Relaxed structures: P-6m2 WN(10-12) on Fd-3m Co3O4(100)

2 cells of WN(10-12) on 1 of Co3O4(100), with [10-1-1] along [011]; the film is strained by −0.3% and −0.7% in the plane and +0.7% along its normal. The learned potential PET-MAD placed the film on the substrate, for up to three pairs of terminations. DFT then relaxed up to 6 Å on each side of the interface, with the rest of the substrate held and the rest of the film rigid, and the same atoms of each slab alone.

The strained slab of P-6m2 WN(10-12) alone (20 N and 20 W atoms), relaxed in r2SCAN+rVV10:
40
Lattice="5.6737 0 0 0 5.6737 0 0 0 25.6" pbc="T T F"
W 5.057 2.535 6.972
W 5.057 5.37 6.972
N 0.925 1.134 7.642
N 0.925 3.971 7.641
W 2.955 1.135 8.019
W 2.955 3.971 8.019
N 4.308 2.548 8.853
N 4.308 5.385 8.853
W 0.846 2.548 9.26
W 0.846 5.385 9.26
N 2.243 1.131 10.144
N 2.243 3.968 10.144
W 4.362 1.131 10.522
W 4.362 3.968 10.522
N 0.108 2.549 11.308
N 0.108 5.386 11.308
W 2.26 2.55 11.802
W 2.26 5.386 11.802
N 3.689 1.132 12.616
N 3.689 3.969 12.616
W 0.149 1.129 13.033
W 0.149 3.966 13.033
N 1.58 2.55 13.858
N 1.58 5.386 13.858
W 3.736 2.551 14.277
W 3.736 5.387 14.277
N 5.151 1.133 15.146
N 5.151 3.97 15.146
W 1.574 1.133 15.487
W 1.574 3.97 15.487
N 3.003 2.552 16.264
N 3.003 5.389 16.264
W 5.185 2.553 16.833
W 5.185 5.39 16.833
N 0.904 1.134 17.462
N 0.904 3.97 17.462
W 2.985 1.135 17.894
W 2.985 3.972 17.894
N 4.121 2.552 18.625
N 4.121 5.389 18.625
